Relaxed structures: Pnma Li3PO4(101) on F-43m GaN(111)A

1 cell of Li3PO4(101) on 8 of GaN(111)A, with [010] along [10-1]; the film is strained by +4.9% and −4.2% in the plane and −0.5% along its normal. The learned potential PET-MAD placed the film on the substrate, for up to three pairs of terminations. DFT then relaxed up to 6 Å on each side of the interface, with the rest of the substrate held and the rest of the film rigid, and the same atoms of each slab alone.

The interface (72 Ga, 48 Li, 72 N, 64 O and 16 P atoms), relaxed in r2SCAN+rVV10:
272
Lattice="6.359 0 0 0 11.0142 0 0 0 56" pbc="T T F"
Ga 4.798 2.764 7.131
Ga 1.619 8.271 7.131
N 4.773 2.752 9.059
N 1.593 8.259 9.059
N 0.002 0 9.182
N 3.179 0 9.182
N 1.591 2.751 9.183
N 0 5.507 9.182
N 3.182 5.507 9.182
N 4.77 8.258 9.183
Ga 1.591 0.917 9.588
Ga 4.772 0.885 9.647
Ga 3.155 3.686 9.646
Ga 1.592 6.392 9.647
Ga 4.771 6.424 9.588
Ga 6.335 9.193 9.646
Ga 0.03 3.687 9.65
Ga 3.21 9.194 9.65
N 1.592 0.918 11.654
N 4.771 0.925 11.654
N 3.188 3.667 11.654
N 6.355 3.667 11.655
N 1.592 6.432 11.654
N 4.772 6.425 11.654
N 0.008 9.175 11.654
N 3.175 9.174 11.655
Ga 0.008 1.832 12.254
Ga 3.177 1.832 12.254
Ga 1.593 4.589 12.253
Ga 4.771 4.595 12.254
Ga 3.187 7.339 12.254
Ga 6.356 7.34 12.254
Ga 1.592 10.102 12.254
Ga 4.772 10.096 12.253
N 0 1.836 14.222
N 3.179 1.836 14.222
N 1.59 4.589 14.222
N 4.769 4.589 14.222
N 0 7.343 14.222
N 3.179 7.343 14.222
N 1.59 10.096 14.222
N 4.769 10.096 14.222
Ga 0 0 14.871
Ga 3.179 0 14.871
Ga 1.59 2.754 14.871
Ga 4.769 2.754 14.871
Ga 0 5.507 14.871
Ga 3.179 5.507 14.871
Ga 1.59 8.261 14.871
Ga 4.769 8.261 14.871
N 0 0 16.818
N 3.179 0 16.818
N 1.59 2.754 16.818
N 4.769 2.754 16.818
N 0 5.507 16.818
N 3.179 5.507 16.818
N 1.59 8.261 16.818
N 4.769 8.261 16.818
Ga 1.59 0.918 17.467
Ga 4.769 0.918 17.467
Ga 0 3.671 17.467
Ga 3.179 3.671 17.467
Ga 1.59 6.425 17.467
Ga 4.769 6.425 17.467
Ga 0 9.178 17.467
Ga 3.179 9.178 17.467
N 1.59 0.918 19.414
N 4.769 0.918 19.414
N 0 3.671 19.414
N 3.179 3.671 19.414
N 1.59 6.425 19.414
N 4.769 6.425 19.414
N 0 9.178 19.414
N 3.179 9.178 19.414
Ga 0 1.836 20.063
Ga 3.179 1.836 20.063
Ga 1.59 4.589 20.063
Ga 4.769 4.589 20.063
Ga 0 7.343 20.063
Ga 3.179 7.343 20.063
Ga 1.59 10.096 20.063
Ga 4.769 10.096 20.063
N 0 1.836 22.01
N 3.179 1.836 22.01
N 1.59 4.589 22.01
N 4.769 4.589 22.01
N 0 7.343 22.01
N 3.179 7.343 22.01
N 1.59 10.096 22.01
N 4.769 10.096 22.01
Ga 0 0 22.659
Ga 3.179 0 22.659
Ga 1.59 2.754 22.659
Ga 4.769 2.754 22.659
Ga 0 5.507 22.659
Ga 3.179 5.507 22.659
Ga 1.59 8.261 22.659
Ga 4.769 8.261 22.659
N 0 0 24.606
N 3.179 0 24.606
N 1.59 2.754 24.606
N 4.769 2.754 24.606
N 0 5.507 24.606
N 3.179 5.507 24.606
N 1.59 8.261 24.606
N 4.769 8.261 24.606
Ga 1.59 0.918 25.255
Ga 4.769 0.918 25.255
Ga 0 3.671 25.255
Ga 3.179 3.671 25.255
Ga 1.59 6.425 25.255
Ga 4.769 6.425 25.255
Ga 0 9.178 25.255
Ga 3.179 9.178 25.255
N 1.559 0.908 27.195
N 4.748 0.901 27.193
N 0.007 3.668 27.166
N 3.192 3.685 27.187
N 1.623 6.439 27.195
N 4.788 6.427 27.207
N 3.172 9.18 27.222
N 6.338 9.187 27.227
Ga 3.157 1.841 27.774
Ga 1.592 4.594 27.834
Ga 0.029 7.336 27.803
Ga 6.322 1.834 27.858
Ga 4.794 4.582 27.869
Ga 3.211 7.337 27.881
Ga 1.565 10.105 27.883
Ga 4.754 10.112 27.912
N 3.113 1.849 29.703
N 1.583 4.596 29.744
N 6.274 1.854 29.769
N 4.825 4.589 29.794
N 0.088 7.332 29.783
N 3.264 7.342 29.87
N 1.557 10.085 29.865
N 4.714 10.113 29.932
Li 3.202 5.406 30.076
Ga 1.476 2.784 30.187
Ga 3.106 0.037 30.265
Li 6.319 0.054 30.295
Ga 4.719 2.777 30.289
Ga 0.039 5.455 30.309
Ga 1.675 8.275 30.251
Ga 4.881 8.287 30.275
Li 3.456 6.973 31.767
O 1.586 2.798 32.104
O 4.17 2.699 32.168
O 5.136 7.691 32.307
O 2.765 0.571 32.383
O 0.157 5.539 32.407
O 2.133 7.841 32.588
P 2.847 2.115 32.665
O 4.009 5.57 32.99
P 5.351 6.337 33.049
Li 4.225 10.529 32.983
Li 1.972 5.946 33.231
Li 1.079 10.85 33.178
O 5.711 0.425 33.551
Li 4.242 3.742 34.029
P 2.322 8.408 34.02
Li 1.008 3.354 34.112
O 2.749 2.446 34.15
O 3.632 9.2 34.198
O 1.118 9.31 34.3
Li 5.618 8.629 34.422
O 5.69 6.643 34.521
O 5.71 2.718 34.694
P 5.697 1.191 34.885
O 2.352 7.192 34.993
Li 2.557 1.334 35.537
O 0.642 0.824 35.647
Li 4.056 6.327 35.584
O 4.456 0.771 35.704
Li 0.785 6.302 35.69
O 1.266 4.476 35.927
O 3.802 4.495 36.033
Li 0.865 10.031 36.04
Li 4.021 9.987 35.967
Li 5.671 3.785 36.322
O 5.628 9.132 36.48
P 2.511 4.076 36.769
O 2.487 2.557 37.036
O 2.461 9.739 37.037
Li 2.461 7.825 37.062
Li 0.857 1.603 37.38
Li 4.067 1.603 37.38
O 0.555 7.16 37.375
O 4.369 7.159 37.374
P 5.641 8.019 37.54
O 5.641 2.583 37.831
O 2.462 4.768 38.167
P 2.46 10.344 38.46
O 1.188 0.189 38.625
O 3.732 0.19 38.627
Li 0.884 5.747 38.621
Li 4.035 5.747 38.622
Li 5.64 10.538 38.936
O 5.641 4.795 39.036
O 5.64 8.626 38.962
P 5.641 3.264 39.22
O 2.46 9.209 39.502
Li 2.461 3.512 39.639
O 0.556 2.838 39.978
O 4.367 2.837 39.978
Li 0.845 8.32 40.031
Li 4.078 8.32 40.029
Li 0.893 1.011 40.361
Li 4.027 1.011 40.362
O 1.187 6.495 40.412
O 3.734 6.496 40.409
Li 5.64 5.82 40.749
O 5.641 0.124 40.889
P 2.462 6.069 41.17
O 2.461 0.707 41.428
O 2.462 4.537 41.354
Li 2.461 9.808 41.453
Li 0.857 3.587 41.771
Li 4.067 3.586 41.771
O 0.555 9.143 41.766
O 4.369 9.142 41.765
P 5.641 10.002 41.931
O 5.641 4.566 42.222
O 2.462 6.751 42.558
P 2.46 1.313 42.851
O 1.188 2.172 43.016
O 3.732 2.173 43.018
Li 0.884 7.731 43.012
Li 4.035 7.73 43.013
Li 5.64 1.507 43.327
O 5.641 6.778 43.427
O 5.64 10.609 43.352
P 5.641 5.247 43.611
O 2.462 0.178 43.893
Li 2.477 5.458 44.044
O 0.563 4.833 44.364
O 4.37 4.837 44.381
Li 0.86 10.34 44.373
Li 4.069 10.287 44.377
Li 0.866 3.006 44.708
Li 4.01 3.021 44.72
O 3.74 8.443 44.794
O 1.183 8.496 44.901
Li 5.607 7.69 45.187
O 5.621 2.117 45.259
P 2.496 8.031 45.597
O 2.419 2.792 45.688
O 2.462 6.512 45.809
Li 2.516 0.86 45.897
O 4.383 0.092 46.082
O 0.576 0.157 46.173
Li 0.852 5.484 46.176
P 5.613 0.988 46.31
Li 4.051 5.499 46.294
O 5.657 6.429 46.634
Li 0.767 9.418 46.741
O 2.527 8.754 46.973
P 2.444 3.169 47.199
Li 4.174 9.645 47.239
Li 5.507 3.406 47.526
O 1.153 4.023 47.486
O 3.694 4.019 47.452
O 5.72 8.727 47.59
O 5.626 1.559 47.725
O 2.407 1.87 47.99
P 5.658 7.23 47.989
Li 0.918 0.93 48.185
Li 2.564 7.422 48.359
O 0.619 6.846 48.721
O 4.368 6.942 48.734
Li 1.168 5.155 48.911

The strained slab of Pnma Li3PO4(101) alone (48 Li, 64 O and 16 P atoms), relaxed in r2SCAN+rVV10:
128
Lattice="6.359 0 0 0 11.0142 0 0 0 30.72" pbc="T T F"
Li 4.396 4.158 6.62
O 1.194 2.374 6.788
O 3.798 2.478 6.822
Li 5.749 1.886 7.169
Li 4.086 8.365 7.299
P 2.476 2.09 7.55
O 5.584 7.447 7.55
O 2.446 7.751 7.815
O 2.539 0.591 7.946
O 4.327 5.292 8.049
Li 2.317 5.9 7.985
O 0.503 5.292 8.08
P 5.617 6.148 8.341
Li 0.997 10.671 8.281
O 5.713 0.567 8.568
Li 3.955 10.903 8.78
O 2.466 2.888 8.905
P 2.433 8.327 9.229
Li 0.865 3.823 9.254
Li 4.025 3.833 9.358
O 3.751 9.16 9.373
O 1.199 9.221 9.453
Li 5.69 8.455 9.62
O 5.638 2.812 9.733
P 5.675 1.292 9.944
O 5.597 6.523 9.853
O 2.436 7.202 10.287
Li 2.427 1.625 10.352
O 4.362 0.827 10.64
O 0.56 0.889 10.753
Li 0.826 6.293 10.828
Li 4.045 6.311 10.838
O 1.185 4.467 11.168
O 3.737 4.477 11.18
Li 4.036 9.998 11.166
Li 0.883 10.05 11.157
Li 5.65 3.85 11.491
O 5.639 9.148 11.655
P 2.458 4.064 11.939
O 2.467 2.536 12.144
Li 2.456 7.82 12.219
O 2.456 9.733 12.195
Li 0.852 1.598 12.538
Li 4.062 1.598 12.538
O 0.55 7.154 12.532
O 4.364 7.154 12.531
P 5.636 8.014 12.697
O 5.636 2.578 12.989
O 2.457 4.762 13.324
P 2.455 10.339 13.617
O 1.183 0.184 13.783
O 3.727 0.185 13.785
Li 0.879 5.742 13.778
Li 4.03 5.742 13.779
O 5.635 8.621 14.119
Li 5.635 10.533 14.094
O 5.636 4.79 14.193
P 5.636 3.259 14.377
O 2.455 9.204 14.66
Li 2.456 3.507 14.796
O 0.551 2.833 15.136
O 4.362 2.832 15.135
Li 0.84 8.315 15.189
Li 4.073 8.315 15.186
Li 0.888 1.006 15.518
Li 4.022 1.006 15.519
O 1.182 6.489 15.569
O 3.729 6.49 15.567
Li 5.635 5.815 15.907
O 5.636 0.119 16.046
P 2.457 6.064 16.327
O 2.457 4.532 16.511
O 2.456 0.702 16.586
Li 2.456 9.803 16.61
Li 0.852 3.581 16.929
Li 4.062 3.581 16.929
O 0.55 9.138 16.923
O 4.364 9.137 16.922
P 5.636 9.997 17.088
O 5.636 4.561 17.38
O 2.457 6.745 17.715
P 2.455 1.308 18.008
O 1.183 2.167 18.174
O 3.727 2.168 18.175
Li 0.879 7.725 18.169
Li 4.03 7.725 18.17
Li 5.635 1.502 18.485
O 5.635 10.604 18.51
O 5.636 6.773 18.584
P 5.636 5.242 18.768
O 2.457 0.173 19.051
Li 2.472 5.453 19.202
O 0.558 4.828 19.521
O 4.364 4.832 19.539
Li 0.855 10.335 19.531
Li 4.064 10.282 19.535
Li 0.861 3.001 19.865
Li 4.005 3.016 19.877
O 3.735 8.438 19.951
O 1.178 8.491 20.058
Li 5.602 7.685 20.344
O 5.616 2.112 20.416
O 2.414 2.787 20.845
P 2.491 8.026 20.754
O 2.457 6.507 20.967
Li 2.51 0.855 21.055
O 4.378 0.087 21.239
O 0.571 0.152 21.33
Li 0.847 5.479 21.333
P 5.608 0.983 21.467
Li 4.046 5.494 21.452
O 5.652 6.424 21.792
Li 0.762 9.413 21.898
O 2.522 8.749 22.13
P 2.439 3.164 22.357
Li 4.169 9.64 22.396
O 1.148 4.018 22.643
O 3.689 4.014 22.61
Li 5.502 3.401 22.683
O 5.715 8.722 22.748
O 5.621 1.554 22.883
O 2.402 1.865 23.148
P 5.653 7.225 23.146
Li 0.913 0.925 23.342
Li 2.559 7.417 23.516
O 0.614 6.841 23.878
O 4.363 6.936 23.891
Li 1.163 5.15 24.068

The interface (72 Ga, 48 Li, 72 N, 64 O and 16 P atoms), relaxed in r2SCAN+rVV10:
272
Lattice="6.359 0 0 0 11.0142 0 0 0 53.76" pbc="T T F"
N 1.621 2.769 6.595
N 4.746 2.767 6.597
N 3.185 5.475 6.597
N 1.567 8.274 6.597
N 4.8 8.276 6.595
N 0.005 10.982 6.597
Ga 3.185 3.671 7.141
Ga 0.005 9.178 7.141
Ga 1.376 1.044 7.21
Ga 4.993 1.042 7.211
Ga 0.004 3.416 7.21
Ga 1.814 6.549 7.211
Ga 4.556 6.551 7.21
Ga 3.184 8.923 7.21
N 1.61 0.908 9.142
N 4.754 0.907 9.142
N 0.002 3.691 9.141
N 1.574 6.414 9.142
N 4.789 6.416 9.142
N 3.181 9.198 9.141
N 3.182 3.671 9.161
N 0.003 9.179 9.161
Ga 0.002 1.836 9.81
Ga 3.182 1.857 9.781
Ga 1.61 4.579 9.78
Ga 4.753 4.579 9.78
Ga 3.182 7.343 9.81
Ga 0.002 7.364 9.781
Ga 1.574 10.086 9.78
Ga 4.79 10.086 9.78
N 0 1.836 11.732
N 3.179 1.836 11.732
N 1.59 4.589 11.732
N 4.769 4.589 11.732
N 0 7.343 11.732
N 3.179 7.343 11.732
N 1.59 10.096 11.732
N 4.769 10.096 11.732
Ga 0 0 12.381
Ga 3.179 0 12.381
Ga 1.59 2.754 12.381
Ga 4.769 2.754 12.381
Ga 0 5.507 12.381
Ga 3.179 5.507 12.381
Ga 1.59 8.261 12.381
Ga 4.769 8.261 12.381
N 0 0 14.328
N 3.179 0 14.328
N 1.59 2.754 14.328
N 4.769 2.754 14.328
N 0 5.507 14.328
N 3.179 5.507 14.328
N 1.59 8.261 14.328
N 4.769 8.261 14.328
Ga 1.59 0.918 14.977
Ga 4.769 0.918 14.977
Ga 0 3.671 14.977
Ga 3.179 3.671 14.977
Ga 1.59 6.425 14.977
Ga 4.769 6.425 14.977
Ga 0 9.178 14.977
Ga 3.179 9.178 14.977
N 1.59 0.918 16.924
N 4.769 0.918 16.924
N 0 3.671 16.924
N 3.179 3.671 16.924
N 1.59 6.425 16.924
N 4.769 6.425 16.924
N 0 9.178 16.924
N 3.179 9.178 16.924
Ga 0 1.836 17.573
Ga 3.179 1.836 17.573
Ga 1.59 4.589 17.573
Ga 4.769 4.589 17.573
Ga 0 7.343 17.573
Ga 3.179 7.343 17.573
Ga 1.59 10.096 17.573
Ga 4.769 10.096 17.573
N 0 1.836 19.52
N 3.179 1.836 19.52
N 1.59 4.589 19.52
N 4.769 4.589 19.52
N 0 7.343 19.52
N 3.179 7.343 19.52
N 1.59 10.096 19.52
N 4.769 10.096 19.52
Ga 0 0 20.169
Ga 3.179 0 20.169
Ga 1.59 2.754 20.169
Ga 4.769 2.754 20.169
Ga 0 5.507 20.169
Ga 3.179 5.507 20.169
Ga 1.59 8.261 20.169
Ga 4.769 8.261 20.169
N 0 0 22.116
N 3.179 0 22.116
N 1.59 2.754 22.116
N 4.769 2.754 22.116
N 0 5.507 22.116
N 3.179 5.507 22.116
N 1.59 8.261 22.116
N 4.769 8.261 22.116
Ga 1.59 0.918 22.765
Ga 4.769 0.918 22.765
Ga 0 3.671 22.765
Ga 3.179 3.671 22.765
Ga 1.59 6.425 22.765
Ga 4.769 6.425 22.765
Ga 0 9.178 22.765
Ga 3.179 9.178 22.765
N 1.599 0.935 24.701
N 4.788 0.927 24.684
N 0.019 3.66 24.739
N 3.187 3.683 24.693
N 1.614 6.394 24.732
N 4.74 6.433 24.709
N 3.16 9.16 24.701
N 6.322 9.195 24.71
Ga 3.206 1.845 25.318
Ga 4.774 4.593 25.312
Ga 0.004 7.337 25.284
Ga 1.582 10.105 25.328
Ga 0.01 1.81 25.399
Ga 1.617 4.549 25.409
Ga 3.164 7.362 25.434
Ga 4.706 10.13 25.369
N 3.265 1.916 27.205
N 0.012 7.262 27.172
N 1.578 10.137 27.213
N 4.793 4.592 27.261
N 4.571 10.195 27.298
N 6.35 1.76 27.38
N 1.648 4.483 27.464
N 3.159 7.394 27.491
Ga 0.048 5.484 27.772
Ga 4.819 2.765 27.859
Ga 3.231 5.516 27.916
Ga 4.885 8.363 27.907
Ga 1.423 8.396 28.028
Ga 6.288 10.821 27.969
Ga 2.982 0.167 28.064
Ga 1.658 2.491 28.122
N 6.255 9.044 29.175
N 2.032 1.167 29.53
O 6.19 5.535 29.712
O 3.656 5.336 29.848
O 5.062 3.244 29.921
O 2.662 9.298 30.04
Li 6.262 7.494 30.32
Li 1.005 10.464 30.285
P 5.004 4.735 30.358
Li 4.695 9.465 30.361
Li 3.473 1.998 30.854
Li 2.045 5.328 30.878
O 5.509 10.976 30.884
Li 0.898 2.05 30.965
O 1.539 7.324 31.194
P 2.593 8.453 31.325
O 4.017 7.906 31.56
O 2.181 3.356 31.705
O 5.171 4.974 31.858
P 5.438 0.329 32.36
O 2.203 9.349 32.548
O 0.367 1.149 32.62
O 4.124 1.12 32.568
Li 3.947 6.34 32.604
Li 0.629 6.397 32.626
Li 2.277 0.317 32.835
O 2.242 5.49 32.938
P 2.215 3.946 33.128
O 5.437 10.126 33.329
Li 5.373 3.993 33.506
Li 3.888 9.033 33.684
Li 0.669 9.12 33.787
O 3.469 3.547 33.922
O 0.939 3.596 33.913
Li 0.658 1.781 34.343
Li 3.836 1.751 34.315
O 0.284 7.246 34.251
O 4.106 7.202 34.331
Li 2.245 6.564 34.667
O 2.244 0.838 34.778
P 5.399 6.795 35.064
O 5.426 5.264 35.222
O 5.424 1.43 35.321
Li 5.423 10.531 35.345
Li 0.671 4.309 35.664
Li 3.82 4.309 35.664
O 0.973 9.865 35.657
O 3.518 9.865 35.659
P 2.245 10.725 35.824
O 2.244 5.289 36.115
O 5.425 7.473 36.45
P 5.423 2.036 36.743
O 0.336 2.896 36.911
O 4.15 2.895 36.909
Li 0.639 8.453 36.906
Li 3.847 8.453 36.904
O 2.244 0.318 37.245
Li 2.244 2.229 37.22
O 2.244 7.5 37.32
P 2.244 5.969 37.503
O 5.422 0.9 37.786
Li 5.424 6.217 37.922
Li 0.681 0.012 38.313
Li 3.808 0.011 38.315
O 0.97 5.543 38.262
O 3.519 5.543 38.262
Li 0.631 3.716 38.645
Li 3.856 3.717 38.645
O 0.338 9.201 38.693
O 4.15 9.2 38.695
Li 2.244 8.526 39.033
O 2.245 2.83 39.172
P 5.424 8.774 39.453
O 5.424 7.243 39.638
Li 5.423 1.5 39.736
O 5.424 3.413 39.712
O 0.973 0.834 40.048
O 3.518 0.834 40.05
Li 0.671 6.292 40.055
Li 3.82 6.292 40.055
P 2.245 1.694 40.215
O 2.244 7.272 40.506
O 5.425 9.456 40.841
P 5.423 4.019 41.134
O 0.336 4.879 41.302
O 4.15 4.878 41.3
Li 0.639 10.436 41.297
Li 3.847 10.436 41.295
O 2.244 2.301 41.636
Li 2.244 4.213 41.611
O 2.244 9.483 41.711
P 2.244 7.952 41.894
O 5.425 2.884 42.177
Li 5.44 8.164 42.328
O 3.526 7.538 42.648
Li 0.672 1.978 42.661
Li 3.822 2.031 42.657
O 0.973 7.543 42.665
Li 0.613 5.726 43.003
Li 3.829 5.711 42.991
O 0.344 0.134 43.077
O 4.146 0.188 43.184
O 2.224 4.822 43.542
Li 2.211 10.396 43.47
P 5.458 10.737 43.88
O 5.382 5.498 43.971
O 5.425 9.218 44.093
Li 5.478 3.566 44.181
O 0.987 2.798 44.365
O 3.539 2.863 44.456
Li 3.814 8.19 44.459
P 2.217 3.694 44.594
Li 0.654 8.205 44.578
O 2.261 9.135 44.918
Li 3.73 1.11 45.025
O 5.489 0.446 45.257
Li 0.778 1.336 45.522
P 5.407 5.875 45.483
O 0.298 6.725 45.736
Li 2.111 6.112 45.809
O 4.116 6.729 45.769
O 2.323 0.418 45.874
O 2.23 4.265 46.009
O 5.37 4.575 46.274
P 2.262 9.935 46.272
Li 3.88 3.636 46.468
Li 5.527 10.128 46.643
O 0.972 9.647 47.017
O 3.581 9.552 47.004
Li 4.131 7.861 47.194
